Relaxed crystal structures

LiAl(CN2)2 (Pbcn), relaxed in r2SCAN:
{"group": "Pbcn", "cell": {"a": 9.171, "b": 6.405, "c": 5.382}, "sites": [["Li", "4c", 0, 0.1175, 0.25], ["Al", "4c", 0, 0.6216, 0.25], ["C", "8d", 0.2464, 0.3697, 0.0881], ["N", "8d", 0.1138, 0.3986, 0.0659], ["N", "8d", 0.1239, 0.1549, 0.6081]]}

In2AlN3 (P63mc), relaxed in r2SCAN:
{"group": "P6_3mc", "cell": {"a": 3.388, "c": 16.679}, "sites": [["Al", "2b", "1/3", "2/3", 0], ["In", "2b", "1/3", "2/3", 0.3373], ["In", "2b", "1/3", "2/3", 0.6597], ["N", "2b", "1/3", "2/3", 0.1116], ["N", "2b", "1/3", "2/3", 0.4685], ["N", "2b", "1/3", "2/3", 0.7886]]}

Sc3AlN4 (Cmmm), relaxed in r2SCAN:
{"group": "Cmmm", "cell": {"a": 8.835, "b": 6.203, "c": 3.11}, "sites": [["Al", "2a", 0, 0, 0], ["Sc", "2b", 0.5, 0, 0], ["Sc", "4f", 0.25, 0.25, 0.5], ["N", "4g", 0.2464, 0, 0], ["N", "4j", 0, 0.2364, 0.5]]}

MgZn2AlN3 (P2/m), relaxed in r2SCAN:
{"group": "P2/m", "cell": {"a": 5.879, "b": 3.305, "c": 8.404, "beta": 103.47}, "sites": [["Al", "2m", 0.8689, 0, 0.1038], ["Mg", "2n", 0.3836, 0.5, 0.1327], ["Zn", "2m", 0.2888, 0, 0.3862], ["Zn", "2n", 0.8036, 0.5, 0.386], ["N", "2m", 0.1926, 0, 0.1394], ["N", "2n", 0.7339, 0.5, 0.144], ["N", "1c", 0, 0, 0.5], ["N", "1h", 0.5, 0.5, 0.5]]}

In3AlN4 (P21), relaxed in r2SCAN:
{"group": "P2_1", "cell": {"a": 6.882, "b": 5.498, "c": 5.952, "beta": 90.03}, "sites": [["Al", "2a", 0.1188, 0, 0.0799], ["In", "2a", 0.6335, -0.0014, 0.0786], ["In", "2a", 0.3669, 0.999, 0.5825], ["In", "2a", 0.8845, 0.0005, 0.5972], ["N", "2a", 0.0988, 0.3487, 0.0663], ["N", "2a", 0.6475, 0.3957, 0.0656], ["N", "2a", 0.8785, 0.3939, 0.6181], ["N", "2a", 0.3712, 0.39, 0.5765]]}

In3AlN4 (I-42m), relaxed in r2SCAN:
{"group": "I-42m", "cell": {"a": 4.844, "c": 9.614}, "sites": [["Al", "2a", 0, 0, 0], ["In", "2b", 0, 0, 0.5], ["In", "4d", 0, 0.5, 0.25], ["N", "8i", 0.2264, 0.2264, 0.1148]]}
